Relaxed structures from a DFT study of Fe on Cu's site at the 1/2⟨110⟩ edge dislocation in Cu (Fm-3m)

They can include metastable forms and reference structures, such as a clean host or a free molecule. Learned potentials proposed many of the starting structures, and made any amorphous part.

The defect in the dipole's cell (Cu743Fe, net moment 2.6 μB), relaxed in PBEsol with the first 504 atoms held:
744
Lattice="39.2928 0 0 0.0652 24.6673 2.1821 0 0 8.7284" pbc="T T T"
Cu 5.089 1.185 0.643
Cu 7.713 1.241 0.63
Cu 12.999 1.242 0.629
Cu 15.63 1.194 0.639
Cu 10.354 1.254 0.627
Cu 18.799 7.198 0.646
Cu 26.096 0.787 0.714
Cu 28.706 0.751 0.716
Cu 23.487 0.863 0.704
Cu 20.872 0.974 0.684
Cu 2.47 1.083 0.664
Cu 18.251 1.096 0.66
Cu 4.413 7.314 0.707
Cu 16.393 7.328 0.745
Cu 6.801 7.376 0.841
Cu 14.007 7.36 0.882
Cu 9.194 7.347 0.952
Cu 11.606 7.337 0.968
Cu 11.69 3.262 1.247
Cu 1.09 3.043 1.344
Cu 19.637 3.057 1.338
Cu 3.714 3.163 1.313
Cu 6.355 3.248 1.277
Cu 14.358 3.248 1.267
Cu 17.007 3.177 1.303
Cu 9.016 3.266 1.251
Cu 25.071 9.005 1.345
Cu 27.552 8.967 1.328
Cu 27.433 2.8 1.384
Cu 30.016 2.782 1.385
Cu 32.599 2.797 1.386
Cu 35.184 2.846 1.381
Cu 22.25 2.94 1.364
Cu 24.846 2.852 1.379
Cu 37.776 2.931 1.367
Cu 22.6 9.085 1.366
Cu 20.147 9.207 1.397
Cu 3.089 9.328 1.43
Cu 17.708 9.346 1.448
Cu 22.742 15.31 1.433
Cu 5.526 9.432 1.498
Cu 15.269 9.433 1.52
Cu 20.303 15.45 1.482
Cu 15.375 15.643 1.532
Cu 17.848 15.568 1.511
Cu 7.921 15.679 1.546
Cu 12.893 15.679 1.548
Cu 10.399 9.442 1.607
Cu 12.832 9.444 1.587
Cu 7.966 9.455 1.571
Cu 10.407 15.689 1.554
Cu 10.356 5.27 1.825
Cu 13.034 5.269 1.841
Cu 4.961 5.233 1.935
Cu 15.742 5.24 1.909
Cu 7.671 5.276 1.856
Cu 21.044 5.02 2.031
Cu 38.989 5.01 2.039
Cu 2.3 5.124 2.001
Cu 18.425 5.138 1.986
Cu 28.745 4.833 2.072
Cu 31.298 4.831 2.073
Cu 23.625 4.925 2.056
Cu 26.189 4.862 2.068
Cu 33.853 4.858 2.071
Cu 36.414 4.918 2.061
Cu 23.883 11.112 2.106
Cu 26.346 11.054 2.075
Cu 21.429 11.22 2.137
Cu 24.061 17.325 2.143
Cu 18.982 11.357 2.171
Cu 4.266 11.46 2.203
Cu 6.72 11.522 2.248
Cu 16.533 11.468 2.212
Cu 21.652 17.459 2.234
Cu 24.803 23.457 2.235
Cu 22.181 23.559 2.213
Cu 19.561 23.681 2.189
Cu 3.9 23.779 2.171
Cu 16.947 23.789 2.17
Cu 6.506 23.856 2.16
Cu 9.114 23.892 2.158
Cu 11.727 23.894 2.159
Cu 14.338 23.862 2.16
Cu 9.175 11.532 2.286
Cu 11.625 11.528 2.291
Cu 14.078 11.518 2.26
Cu 19.193 17.585 2.266
Cu 6.636 17.729 2.274
Cu 14.188 17.732 2.275
Cu 16.699 17.677 2.273
Cu 9.154 17.755 2.276
Cu 11.671 17.755 2.277
Cu 3.779 1.138 2.835
Cu 6.399 1.22 2.817
Cu 14.316 1.224 2.814
Cu 16.941 1.15 2.831
Cu 9.031 1.251 2.81
Cu 11.678 1.251 2.809
Cu 24.998 6.94 2.784
Cu 27.512 6.899 2.781
Cu 30.03 6.886 2.78
Cu 32.547 6.896 2.782
Cu 35.064 6.934 2.784
Cu 22.495 7.017 2.787
Cu 37.572 7.008 2.784
Cu 0.765 7.115 2.794
Cu 20.02 7.13 2.805
Cu 3.209 7.248 2.841
Cu 25.143 13.148 2.826
Cu 24.791 0.82 2.893
Cu 27.4 0.765 2.898
Cu 22.18 0.915 2.877
Cu 1.16 1.023 2.858
Cu 19.562 1.036 2.854
Cu 17.591 7.269 2.869
Cu 22.69 13.235 2.871
Cu 20.244 13.369 2.907
Cu 17.794 13.494 2.938
Cu 5.608 7.36 2.953
Cu 15.2 7.36 2.996
Cu 5.47 13.57 2.965
Cu 7.936 13.607 2.993
Cu 10.403 13.612 3.007
Cu 12.869 13.604 2.997
Cu 15.334 13.572 2.97
Cu 20.692 19.578 3.042
Cu 18.099 19.684 3.009
Cu 7.864 19.8 2.985
Cu 10.417 19.815 2.985
Cu 12.971 19.803 2.987
Cu 15.529 19.76 2.993
Cu 12.81 7.347 3.118
Cu 7.995 7.365 3.088
Cu 23.334 19.458 3.099
Cu 10.399 7.336 3.155
Cu 7.683 3.263 3.444
Cu 10.353 3.264 3.428
Cu 13.026 3.259 3.437
Cu 20.946 2.996 3.534
Cu 39.077 2.984 3.539
Cu 2.4 3.104 3.512
Cu 18.324 3.12 3.504
Cu 5.032 3.214 3.477
Cu 15.685 3.222 3.467
Cu 23.833 9.04 3.537
Cu 26.311 8.982 3.518
Cu 28.795 8.958 3.506
Cu 26.14 2.821 3.565
Cu 28.725 2.787 3.567
Cu 31.308 2.786 3.568
Cu 33.891 2.817 3.567
Cu 23.549 2.892 3.555
Cu 36.479 2.884 3.558
Cu 21.371 9.142 3.562
Cu 1.87 9.259 3.587
Cu 18.926 9.278 3.602
Cu 4.307 9.389 3.643
Cu 23.96 15.253 3.582
Cu 21.523 15.38 3.643
Cu 14.05 9.445 3.74
Cu 16.489 9.4 3.664
Cu 6.747 9.452 3.719
Cu 19.077 15.513 3.68
Cu 16.613 15.611 3.704
Cu 6.678 15.664 3.721
Cu 9.164 15.687 3.733
Cu 11.65 15.686 3.735
Cu 14.135 15.665 3.723
Cu 22.108 21.536 3.732
Cu 19.487 21.659 3.703
Cu 6.545 21.821 3.673
Cu 14.296 21.827 3.674
Cu 16.885 21.76 3.683
Cu 9.128 21.856 3.671
Cu 11.711 21.858 3.672
Cu 9.183 9.448 3.778
Cu 11.615 9.441 3.786
Cu 24.745 21.429 3.769
Cu 9.018 5.274 4.016
Cu 11.693 5.269 4.009
Cu 17.093 5.196 4.133
Cu 6.315 5.265 4.074
Cu 14.385 5.262 4.051
Cu 24.909 4.889 4.246
Cu 35.132 4.884 4.25
Cu 22.338 4.968 4.228
Cu 37.699 4.961 4.234
Cu 0.993 5.065 4.204
Cu 19.741 5.077 4.194
Cu 3.622 5.183 4.154
Cu 27.468 4.844 4.253
Cu 30.021 4.828 4.255
Cu 32.575 4.841 4.255
Cu 25.114 11.077 4.273
Cu 22.654 11.16 4.304
Cu 20.205 11.288 4.336
Cu 5.203 23.822 4.347
Cu 15.642 23.831 4.346
Cu 7.809 23.879 4.34
Cu 10.42 23.897 4.341
Cu 13.033 23.882 4.341
Cu 17.758 11.419 4.373
Cu 5.492 11.499 4.407
Cu 15.305 11.501 4.418
Cu 22.862 17.388 4.38
Cu 20.428 17.526 4.438
Cu 26.115 23.425 4.424
Cu 23.492 23.503 4.407
Cu 20.87 23.62 4.383
Cu 18.253 23.739 4.361
Cu 7.948 11.531 4.452
Cu 10.4 11.53 4.475
Cu 12.851 11.526 4.461
Cu 17.949 17.636 4.453
Cu 7.895 17.745 4.457
Cu 12.93 17.747 4.459
Cu 15.445 17.709 4.456
Cu 10.413 17.758 4.459
Cu 20.872 0.974 5.048
Cu 2.47 1.083 5.029
Cu 18.251 1.096 5.024
Cu 5.089 1.185 5.007
Cu 7.713 1.241 4.994
Cu 12.999 1.242 4.993
Cu 15.63 1.194 5.003
Cu 10.354 1.254 4.991
Cu 26.254 6.915 4.964
Cu 28.771 6.889 4.962
Cu 31.288 6.888 4.963
Cu 33.806 6.911 4.966
Cu 23.744 6.974 4.967
Cu 36.32 6.966 4.966
Cu 21.253 7.069 4.975
Cu 38.819 7.058 4.969
Cu 1.993 7.179 4.992
Cu 18.799 7.198 5.011
Cu 23.916 13.183 5.031
Cu 26.096 0.787 5.079
Cu 28.706 0.751 5.08
Cu 23.487 0.863 5.068
Cu 4.413 7.314 5.071
Cu 16.393 7.328 5.109
Cu 21.467 13.3 5.072
Cu 19.02 13.436 5.105
Cu 16.565 13.54 5.136
Cu 6.801 7.376 5.206
Cu 14.007 7.36 5.246
Cu 6.703 13.594 5.162
Cu 9.17 13.612 5.185
Cu 11.636 13.61 5.187
Cu 14.101 13.593 5.167
Cu 22.005 19.517 5.248
Cu 19.391 19.634 5.205
Cu 16.812 19.727 5.182
Cu 6.586 19.781 5.169
Cu 9.141 19.811 5.166
Cu 11.694 19.812 5.167
Cu 14.249 19.785 5.171
Cu 9.194 7.347 5.316
Cu 11.606 7.337 5.332
Cu 24.681 19.411 5.322
Cu 6.355 3.248 5.641
Cu 14.358 3.248 5.632
Cu 9.016 3.266 5.615
Cu 11.69 3.262 5.612
Cu 27.433 2.8 5.749
Cu 35.184 2.846 5.746
Cu 22.25 2.94 5.728
Cu 24.846 2.852 5.743
Cu 37.776 2.931 5.731
Cu 1.09 3.043 5.708
Cu 19.637 3.057 5.702
Cu 3.714 3.163 5.677
Cu 17.007 3.177 5.668
Cu 25.071 9.005 5.709
Cu 27.552 8.967 5.693
Cu 22.6 9.085 5.73
Cu 30.016 2.782 5.75
Cu 32.599 2.797 5.75
Cu 20.147 9.207 5.761
Cu 3.089 9.328 5.794
Cu 17.708 9.346 5.812
Cu 22.742 15.31 5.798
Cu 20.303 15.45 5.846
Cu 5.526 9.432 5.862
Cu 15.269 9.433 5.884
Cu 7.966 9.455 5.936
Cu 15.375 15.643 5.896
Cu 17.848 15.568 5.875
Cu 7.921 15.679 5.91
Cu 10.407 15.689 5.918
Cu 12.893 15.679 5.912
Cu 23.424 21.477 5.933
Cu 20.795 21.598 5.898
Cu 18.184 21.713 5.874
Cu 5.251 21.791 5.859
Cu 7.837 21.843 5.854
Cu 13.003 21.847 5.855
Cu 15.589 21.798 5.86
Cu 10.42 21.861 5.854
Cu 10.399 9.442 5.971
Cu 12.832 9.444 5.951
Cu 7.671 5.276 6.22
Cu 10.356 5.27 6.189
Cu 13.034 5.268 6.205
Cu 18.425 5.138 6.35
Cu 4.961 5.233 6.299
Cu 15.742 5.24 6.273
Cu 28.745 4.833 6.436
Cu 31.298 4.831 6.437
Cu 23.625 4.925 6.421
Cu 26.189 4.862 6.432
Cu 33.853 4.858 6.435
Cu 36.414 4.918 6.425
Cu 21.044 5.02 6.395
Cu 38.989 5.01 6.403
Cu 2.3 5.124 6.365
Cu 26.346 11.054 6.439
Cu 23.883 11.112 6.471
Cu 21.429 11.22 6.501
Cu 18.982 11.357 6.535
Cu 24.061 17.325 6.507
Cu 3.9 23.779 6.536
Cu 16.947 23.789 6.534
Cu 6.506 23.856 6.524
Cu 9.114 23.892 6.523
Cu 11.727 23.894 6.523
Cu 14.338 23.862 6.525
Cu 4.266 11.46 6.567
Cu 6.72 11.522 6.612
Cu 9.175 11.532 6.65
Cu 14.078 11.518 6.624
Cu 16.533 11.468 6.577
Cu 21.652 17.459 6.599
Cu 19.193 17.585 6.631
Cu 6.636 17.729 6.638
Cu 14.188 17.732 6.639
Cu 16.699 17.677 6.637
Cu 9.154 17.755 6.641
Cu 11.671 17.755 6.642
Cu 24.803 23.457 6.599
Cu 22.181 23.559 6.577
Cu 19.561 23.681 6.553
Cu 11.625 11.528 6.655
Cu 24.998 6.94 7.148
Cu 27.512 6.899 7.145
Cu 30.03 6.886 7.144
Cu 32.547 6.896 7.146
Cu 35.064 6.934 7.148
Cu 37.572 7.008 7.148
Cu 22.18 0.915 7.241
Cu 1.16 1.023 7.222
Cu 19.562 1.036 7.218
Cu 3.779 1.138 7.199
Cu 6.399 1.22 7.181
Cu 14.316 1.224 7.178
Cu 16.941 1.15 7.195
Cu 9.031 1.251 7.173
Cu 11.678 1.251 7.173
Cu 22.495 7.017 7.151
Cu 0.765 7.115 7.157
Cu 20.02 7.13 7.168
Cu 3.209 7.248 7.204
Cu 17.591 7.269 7.233
Cu 25.143 13.148 7.19
Cu 22.69 13.235 7.235
Cu 24.791 0.82 7.256
Cu 27.4 0.765 7.262
Cu 5.608 7.36 7.316
Cu 20.244 13.369 7.271
Cu 17.794 13.494 7.303
Cu 5.47 13.57 7.33
Cu 15.334 13.572 7.334
Cu 7.864 19.8 7.349
Cu 10.417 19.815 7.349
Cu 15.2 7.36 7.36
Cu 7.936 13.607 7.357
Cu 10.403 13.612 7.371
Cu 12.869 13.604 7.362
Cu 20.692 19.578 7.406
Cu 18.099 19.684 7.374
Cu 12.971 19.803 7.351
Cu 15.529 19.76 7.357
Cu 10.399 7.336 7.519
Cu 12.809 7.347 7.482
Cu 7.995 7.365 7.452
Cu 23.334 19.458 7.463
Cu 5.032 3.214 7.841
Cu 15.685 3.222 7.83
Cu 7.683 3.263 7.808
Cu 10.353 3.264 7.792
Cu 13.026 3.259 7.801
Cu 26.14 2.821 7.929
Cu 28.725 2.787 7.931
Cu 31.308 2.786 7.932
Cu 33.891 2.817 7.931
Cu 23.549 2.892 7.919
Cu 36.479 2.884 7.921
Cu 20.946 2.996 7.898
Cu 39.077 2.984 7.902
Cu 2.4 3.104 7.875
Cu 18.324 3.12 7.868
Cu 23.833 9.04 7.901
Cu 26.311 8.982 7.882
Cu 28.795 8.958 7.869
Cu 21.371 9.142 7.926
Cu 23.96 15.253 7.947
Cu 1.87 9.259 7.951
Cu 18.926 9.278 7.965
Cu 4.307 9.389 8.007
Cu 16.489 9.4 8.028
Cu 21.523 15.379 8.007
Cu 19.077 15.513 8.045
Cu 6.545 21.821 8.037
Cu 14.296 21.827 8.038
Cu 16.885 21.76 8.048
Cu 9.128 21.856 8.036
Cu 11.711 21.858 8.036
Cu 9.183 9.448 8.142
Cu 14.05 9.445 8.104
Cu 6.747 9.452 8.083
Cu 16.613 15.611 8.069
Cu 6.678 15.664 8.086
Cu 9.164 15.687 8.098
Cu 11.65 15.686 8.099
Cu 14.135 15.665 8.088
Cu 24.745 21.429 8.134
Cu 22.108 21.536 8.097
Cu 19.487 21.659 8.067
Cu 11.615 9.441 8.15
Cu 6.315 5.265 8.438
Cu 9.018 5.274 8.38
Cu 11.693 5.269 8.373
Cu 14.385 5.262 8.414
Cu 3.622 5.183 8.518
Cu 17.093 5.196 8.497
Cu 27.468 4.844 8.616
Cu 30.021 4.828 8.618
Cu 32.575 4.841 8.619
Cu 24.909 4.889 8.609
Cu 35.132 4.884 8.613
Cu 22.338 4.968 8.592
Cu 37.699 4.961 8.597
Cu 0.993 5.065 8.568
Cu 19.741 5.077 8.558
Cu 25.114 11.077 8.637
Cu 22.654 11.16 8.668
Cu 20.205 11.288 8.699
Cu 17.758 11.419 8.737
Cu 22.862 17.388 8.744
Cu 20.87 23.62 8.748
Cu 18.253 23.739 8.725
Cu 5.203 23.822 8.711
Cu 15.642 23.831 8.711
Cu 7.809 23.879 8.705
Cu 10.42 23.897 8.706
Cu 13.033 23.882 8.706
Cu 5.492 11.499 8.771
Cu 7.948 11.531 8.816
Cu 10.4 11.53 8.839
Cu 12.851 11.526 8.825
Cu 15.305 11.501 8.782
Cu 20.428 17.526 8.803
Cu 17.949 17.636 8.818
Cu 7.895 17.745 8.822
Cu 12.93 17.747 8.823
Cu 15.445 17.709 8.821
Cu 10.413 17.758 8.824
Cu 26.115 23.425 8.789
Cu 23.492 23.503 8.771
Cu 26.254 6.915 9.328
Cu 28.771 6.889 9.326
Cu 31.288 6.888 9.327
Cu 33.806 6.911 9.329
Cu 23.744 6.974 9.331
Cu 36.32 6.966 9.33
Cu 21.253 7.069 9.338
Cu 38.819 7.058 9.332
Cu 1.993 7.179 9.356
Cu 23.916 13.183 9.396
Cu 21.467 13.3 9.436
Cu 19.02 13.436 9.47
Cu 16.565 13.54 9.501
Cu 6.703 13.594 9.527
Cu 9.17 13.612 9.549
Cu 14.101 13.593 9.532
Cu 16.812 19.727 9.546
Cu 6.586 19.781 9.534
Cu 9.141 19.811 9.531
Cu 11.694 19.812 9.532
Cu 14.249 19.785 9.536
Cu 11.636 13.61 9.552
Cu 22.005 19.517 9.613
Cu 19.391 19.634 9.57
Cu 24.681 19.411 9.687
Cu 18.184 21.713 10.239
Cu 5.251 21.791 10.224
Cu 7.837 21.843 10.218
Cu 13.003 21.847 10.22
Cu 15.589 21.798 10.224
Cu 10.42 21.861 10.219
Cu 23.424 21.477 10.297
Cu 20.795 21.598 10.263
Cu 31.32 0.749 0.717
Cu 33.928 0.784 0.714
Cu 36.534 0.856 0.705
Cu 39.147 0.965 0.688
Cu 30.037 8.954 1.322
Cu 32.525 8.962 1.329
Cu 35.009 8.998 1.343
Cu 37.483 9.076 1.36
Cu 0.648 9.191 1.386
Cu 25.179 15.216 1.363
Cu 34.922 15.209 1.372
Cu 37.359 15.306 1.443
Cu 0.506 15.441 1.488
Cu 2.963 15.559 1.514
Cu 5.437 15.641 1.532
Cu 28.843 17.306 1.914
Cu 31.252 17.297 1.92
Cu 26.446 17.283 2.004
Cu 33.643 17.262 2.039
Cu 28.811 11.034 2.054
Cu 31.277 11.03 2.054
Cu 33.745 11.046 2.076
Cu 36.209 11.103 2.104
Cu 38.664 11.208 2.132
Cu 1.818 11.342 2.165
Cu 36.031 17.327 2.161
Cu 38.453 17.453 2.242
Cu 27.433 23.404 2.246
Cu 30.079 23.388 2.247
Cu 32.719 23.399 2.245
Cu 35.345 23.452 2.234
Cu 37.967 23.555 2.215
Cu 1.289 23.67 2.191
Cu 1.624 17.576 2.272
Cu 4.123 17.67 2.273
Cu 27.597 13.119 2.782
Cu 30.048 13.114 2.765
Cu 32.5 13.11 2.786
Cu 34.955 13.137 2.831
Cu 30.014 0.746 2.898
Cu 32.625 0.762 2.899
Cu 35.231 0.814 2.894
Cu 37.839 0.907 2.878
Cu 37.407 13.228 2.872
Cu 0.559 13.359 2.908
Cu 3.01 13.484 2.938
Cu 0.151 19.568 3.038
Cu 2.739 19.674 3.008
Cu 5.306 19.754 2.991
Cu 36.813 19.454 3.092
Cu 26.04 19.385 3.183
Cu 28.739 19.376 3.229
Cu 31.418 19.368 3.222
Cu 34.117 19.375 3.17
Cu 31.281 8.955 3.506
Cu 33.767 8.975 3.517
Cu 36.248 9.031 3.533
Cu 26.399 15.201 3.507
Cu 28.834 15.202 3.456
Cu 31.265 15.195 3.461
Cu 33.701 15.187 3.518
Cu 38.714 9.129 3.553
Cu 36.14 15.248 3.592
Cu 38.578 15.373 3.65
Cu 1.733 15.504 3.685
Cu 4.198 15.605 3.706
Cu 38.037 21.53 3.731
Cu 1.359 21.649 3.704
Cu 3.957 21.751 3.683
Cu 27.404 21.386 3.8
Cu 30.08 21.379 3.81
Cu 32.75 21.378 3.796
Cu 35.402 21.423 3.765
Cu 27.641 17.295 4.129
Cu 30.05 17.308 4.085
Cu 27.578 11.041 4.244
Cu 30.044 11.032 4.233
Cu 32.511 11.035 4.246
Cu 32.449 17.277 4.154
Cu 34.978 11.066 4.273
Cu 37.438 11.151 4.3
Cu 0.595 11.274 4.33
Cu 25.254 17.288 4.257
Cu 34.839 17.277 4.284
Cu 3.041 11.406 4.365
Cu 37.241 17.384 4.392
Cu 0.387 17.518 4.445
Cu 28.754 23.393 4.429
Cu 31.402 23.391 4.43
Cu 34.034 23.423 4.421
Cu 36.655 23.498 4.405
Cu 39.274 23.609 4.385
Cu 2.596 23.728 4.363
Cu 2.871 17.627 4.455
Cu 5.378 17.704 4.456
Cu 26.37 13.128 4.984
Cu 28.823 13.115 4.95
Cu 31.273 13.111 4.954
Cu 33.727 13.119 4.989
Cu 36.182 13.176 5.034
Cu 31.32 0.749 5.081
Cu 33.928 0.783 5.08
Cu 36.534 0.856 5.069
Cu 39.146 0.963 5.051
Cu 38.63 13.29 5.073
Cu 1.784 13.424 5.105
Cu 4.239 13.533 5.134
Cu 38.135 19.509 5.243
Cu 1.448 19.624 5.204
Cu 4.024 19.718 5.18
Cu 35.474 19.404 5.308
Cu 27.394 19.377 5.395
Cu 30.076 19.374 5.414
Cu 32.761 19.367 5.385
Cu 30.048 15.201 5.633
Cu 30.037 8.954 5.686
Cu 32.525 8.961 5.693
Cu 35.009 8.997 5.708
Cu 37.483 9.075 5.724
Cu 0.648 9.191 5.749
Cu 25.179 15.216 5.726
Cu 27.617 15.199 5.657
Cu 32.482 15.188 5.667
Cu 34.921 15.206 5.738
Cu 37.36 15.303 5.806
Cu 0.507 15.441 5.852
Cu 2.964 15.559 5.879
Cu 5.437 15.64 5.896
Cu 36.721 21.472 5.929
Cu 39.345 21.589 5.899
Cu 2.659 21.703 5.875
Cu 26.071 21.399 5.969
Cu 28.74 21.382 5.991
Cu 31.416 21.377 5.989
Cu 34.078 21.397 5.959
Cu 28.843 17.307 6.274
Cu 31.251 17.296 6.29
Cu 28.811 11.034 6.417
Cu 31.276 11.028 6.418
Cu 33.745 11.046 6.44
Cu 26.446 17.283 6.369
Cu 33.648 17.268 6.399
Cu 36.209 11.103 6.468
Cu 38.665 11.206 6.496
Cu 1.818 11.342 6.529
Cu 36.037 17.319 6.527
Cu 38.454 17.453 6.611
Cu 1.625 17.576 6.634
Cu 4.122 17.67 6.638
Cu 27.432 23.404 6.61
Cu 30.078 23.39 6.613
Cu 32.72 23.401 6.61
Cu 35.345 23.452 6.598
Cu 37.964 23.552 6.577
Cu 1.289 23.67 6.555
Cu 27.597 13.119 7.146
Cu 30.048 13.112 7.129
Cu 32.499 13.107 7.15
Cu 37.838 0.906 7.243
Cu 34.956 13.137 7.194
Cu 37.408 13.226 7.236
Cu 30.013 0.746 7.262
Cu 32.624 0.761 7.263
Cu 35.231 0.814 7.258
Cu 0.56 13.358 7.272
Cu 3.01 13.484 7.302
Cu 0.149 19.568 7.403
Cu 2.739 19.674 7.372
Cu 5.307 19.753 7.355
Cu 26.04 19.385 7.547
Cu 34.127 19.381 7.524
Cu 36.807 19.451 7.456
Cu 28.737 19.375 7.594
Cu 31.415 19.369 7.589
Cu 28.833 15.201 7.821
Cu 31.264 15.192 7.824
Cu 31.281 8.955 7.871
Cu 33.767 8.975 7.881
Cu 36.248 9.031 7.897
Cu 38.714 9.129 7.917
Cu 26.399 15.201 7.871
Cu 33.702 15.189 7.881
Cu 36.139 15.251 7.958
Cu 38.578 15.371 8.014
Cu 1.732 15.504 8.05
Cu 3.957 21.751 8.048
Cu 4.198 15.605 8.07
Cu 35.403 21.427 8.13
Cu 38.035 21.529 8.094
Cu 1.358 21.649 8.067
Cu 27.403 21.386 8.165
Cu 30.079 21.379 8.175
Cu 32.751 21.379 8.158
Cu 27.636 17.296 8.494
Cu 30.038 17.306 8.451
Cu 32.441 17.274 8.511
Cu 27.578 11.041 8.608
Cu 30.044 11.03 8.597
Cu 32.511 11.034 8.61
Cu 34.978 11.068 8.637
Cu 25.251 17.288 8.621
Cu 37.438 11.151 8.664
Cu 0.595 11.274 8.694
Cu 3.041 11.406 8.729
Fe 34.827 17.291 8.652
Cu 39.274 23.61 8.748
Cu 2.595 23.727 8.727
Cu 37.239 17.384 8.758
Cu 0.393 17.517 8.809
Cu 2.874 17.627 8.82
Cu 5.381 17.704 8.82
Cu 28.754 23.393 8.794
Cu 31.401 23.39 8.794
Cu 34.034 23.421 8.787
Cu 36.655 23.497 8.77
Cu 26.37 13.128 9.348
Cu 28.823 13.115 9.316
Cu 31.273 13.11 9.317
Cu 33.728 13.118 9.353
Cu 36.182 13.175 9.399
Cu 38.63 13.291 9.437
Cu 1.784 13.424 9.47
Cu 4.239 13.533 9.498
Cu 4.024 19.718 9.544
Cu 38.135 19.51 9.607
Cu 1.448 19.623 9.567
Cu 32.78 19.358 9.741
Cu 35.48 19.413 9.675
Cu 27.394 19.377 9.76
Cu 30.077 19.373 9.778
Cu 27.616 15.199 10.022
Cu 30.049 15.201 9.997
Cu 32.482 15.186 10.03
Cu 2.659 21.703 10.239
Cu 26.071 21.399 10.333
Cu 31.421 21.371 10.35
Cu 34.079 21.393 10.329
Cu 36.726 21.48 10.297
Cu 39.345 21.59 10.262
Cu 28.74 21.382 10.354
